Relaxed structures: Fm-3m K2Se(110) on I-42d CuGaSe2(110)

2 cells of K2Se(110) on 2 of CuGaSe2(110), with [001] along [1-10]; the film is strained by +3.6% and +2.2% in the plane and −2.0% along its normal. The learned potential PET-MAD placed the film on the substrate, for up to three pairs of terminations. DFT then relaxed up to 6 Å on each side of the interface, with the rest of the substrate held and the rest of the film rigid, and the same atoms of each slab alone.

The interface (24 Cu, 24 Ga, 28 K and 62 Se atoms), relaxed in r2SCAN+rVV10:
138
Lattice="4.6083 6.4309 0 -8.9742 6.4309 0 0 0 53.76" pbc="T T F"
Se -3.401 2.473 6.848
Se -5.584 8.904 6.848
Se -7.938 5.701 7.19
Se -1.146 5.7 7.19
Cu -1.494 3.41 7.794
Ga -5.898 6.819 7.768
Ga 0.893 6.819 7.768
Cu -3.676 9.841 7.794
Cu -6.474 9.459 8.99
Cu 0.317 9.459 8.99
Se 0.098 2.423 9.203
Se -4.485 5.522 9.198
Se 2.306 5.522 9.198
Ga -2.25 6.434 9.187
Ga 4.541 6.435 9.187
Se -2.085 8.853 9.203
Cu -5.586 6.423 11.143
Cu 1.205 6.423 11.143
Se -5.537 8.832 11.134
Se 1.254 8.832 11.134
Ga -1.067 3.226 11.158
Se -7.863 5.647 11.178
Se -1.071 5.647 11.178
Ga -3.25 9.657 11.158
Cu 0 0 13.137
Ga -4.487 3.215 13.137
Ga 2.304 3.215 13.137
Se -4.448 5.639 13.121
Se 2.343 5.639 13.121
Cu -2.183 6.431 13.137
Se 0.021 2.399 13.152
Se -2.161 8.83 13.152
Se -3.356 2.424 15.13
Cu -1.091 3.215 15.114
Se -1.07 5.615 15.099
Ga -5.579 6.431 15.114
Ga 1.213 6.431 15.114
Se -5.539 8.855 15.13
Cu -3.274 9.646 15.114
Se -3.253 12.045 15.099
Ga 0 0 17.092
Se 0.039 2.424 17.077
Cu -4.487 3.215 17.092
Cu 2.304 3.215 17.092
Se -4.466 5.615 17.108
Se 2.326 5.615 17.108
Ga -2.183 6.431 17.092
Se -2.144 8.855 17.077
Ga -1.091 3.215 19.07
Se -7.843 5.639 19.086
Se -1.052 5.639 19.086
Cu -5.579 6.431 19.07
Cu 1.213 6.431 19.07
Se -5.557 8.83 19.055
Se 1.234 8.83 19.055
Ga -3.274 9.646 19.07
Cu 0 0 21.048
Ga -4.487 3.215 21.048
Ga 2.304 3.215 21.048
Se -4.448 5.639 21.033
Se 2.343 5.639 21.033
Cu -2.183 6.431 21.048
Se 0.021 2.399 21.063
Se -2.161 8.83 21.063
Se -3.356 2.424 23.041
Cu -1.091 3.215 23.026
Se -1.07 5.615 23.011
Ga -5.579 6.431 23.026
Ga 1.213 6.431 23.026
Se -5.539 8.855 23.041
Cu -3.274 9.646 23.026
Se -3.253 12.045 23.011
Se 0.087 2.44 24.936
Ga -0.008 0.025 24.975
Se -4.421 5.619 24.997
Se 2.35 5.575 25.004
Ga -2.116 6.421 25.049
Se -2.172 8.841 24.969
Cu -6.606 9.599 25.083
Cu 0.094 9.64 25.078
Ga -1.03 3.267 26.918
Se 1.352 8.718 26.909
Se -3.218 11.973 26.911
Ga -3.414 9.521 26.956
Se -0.995 5.671 27.073
Cu -5.471 6.184 27.117
Cu 1.348 6.273 27.061
Se -5.648 8.675 27.089
Ga -4.854 3.782 27.875
Cu 4.171 6.592 28.262
Se -2.021 8.866 28.803
Se -0.047 2.4 28.908
Ga 2.264 3.212 29.131
Se -4.316 5.641 29.137
Se 2.292 5.612 29.134
Cu -2 6.356 29.212
K -7.177 5.683 30.532
K -2.717 2.596 30.653
Se -6.358 8.813 31.331
Se -1.868 5.801 31.51
K -3.34 8.508 31.608
K 1 5.135 31.89
K -3.569 4.453 33.766
K -8.059 7.579 33.767
Se 2.231 7.564 33.814
Se -2.303 10.802 33.776
K -5.487 10.856 33.928
K -0.999 7.697 33.992
K -1.259 2.787 36.441
K -5.746 6.003 36.441
Se -2.361 5.987 36.444
K 1.023 5.969 36.442
Se -6.848 9.203 36.444
K -3.464 9.184 36.442
K -3.525 4.361 39.088
K -8.012 7.576 39.088
K -1.198 7.61 39.087
Se 2.187 7.595 39.09
K -5.685 10.826 39.087
Se -2.3 10.811 39.09
K -1.259 2.787 41.733
K -5.746 6.003 41.733
Se -2.361 5.987 41.736
K 1.023 5.969 41.734
Se -6.848 9.203 41.736
K -3.464 9.184 41.734
K -3.538 4.34 44.315
K -8.025 7.555 44.315
K -1.179 7.634 44.319
K -5.667 10.849 44.319
Se 2.184 7.596 44.447
Se -2.303 10.811 44.447
Se -2.358 5.982 46.808
Se -6.845 9.198 46.808
K -1.155 2.93 46.954
K 0.922 5.82 46.952
K -5.642 6.145 46.954
K -3.565 9.035 46.952

The strained slab of Fm-3m K2Se(110) alone (28 K and 14 Se atoms), relaxed in r2SCAN+rVV10:
42
Lattice="4.6083 6.4309 0 -8.9742 6.4309 0 0 0 28.8" pbc="T T F"
K -1.172 2.938 6.537
K 0.908 5.828 6.535
K -5.658 6.154 6.536
K -3.579 9.044 6.54
Se -2.373 5.991 6.679
Se -6.861 9.206 6.682
Se 2.17 7.603 9.044
Se -2.316 10.818 9.044
K -3.553 4.346 9.174
K -8.037 7.561 9.174
K -1.196 7.641 9.17
K -5.683 10.857 9.171
K -1.273 2.792 11.753
K -5.76 6.007 11.753
Se -2.375 5.992 11.755
K 1.009 5.973 11.753
Se -6.862 9.208 11.755
K -3.478 9.189 11.753
K -3.539 4.366 14.399
K -8.026 7.581 14.399
K -1.212 7.615 14.399
Se 2.173 7.6 14.401
K -5.699 10.83 14.399
Se -2.314 10.815 14.401
K -1.273 2.792 17.045
K -5.76 6.007 17.045
Se -2.375 5.992 17.047
K 1.009 5.973 17.045
Se -6.862 9.208 17.047
K -3.478 9.189 17.045
K -3.552 4.345 19.626
K -8.039 7.56 19.626
K -1.193 7.639 19.63
K -5.68 10.854 19.63
Se 2.171 7.601 19.759
Se -2.317 10.816 19.759
Se -2.371 5.987 22.119
Se -6.858 9.203 22.119
K -1.168 2.935 22.265
K 0.908 5.825 22.263
K -5.656 6.15 22.265
K -3.579 9.04 22.263
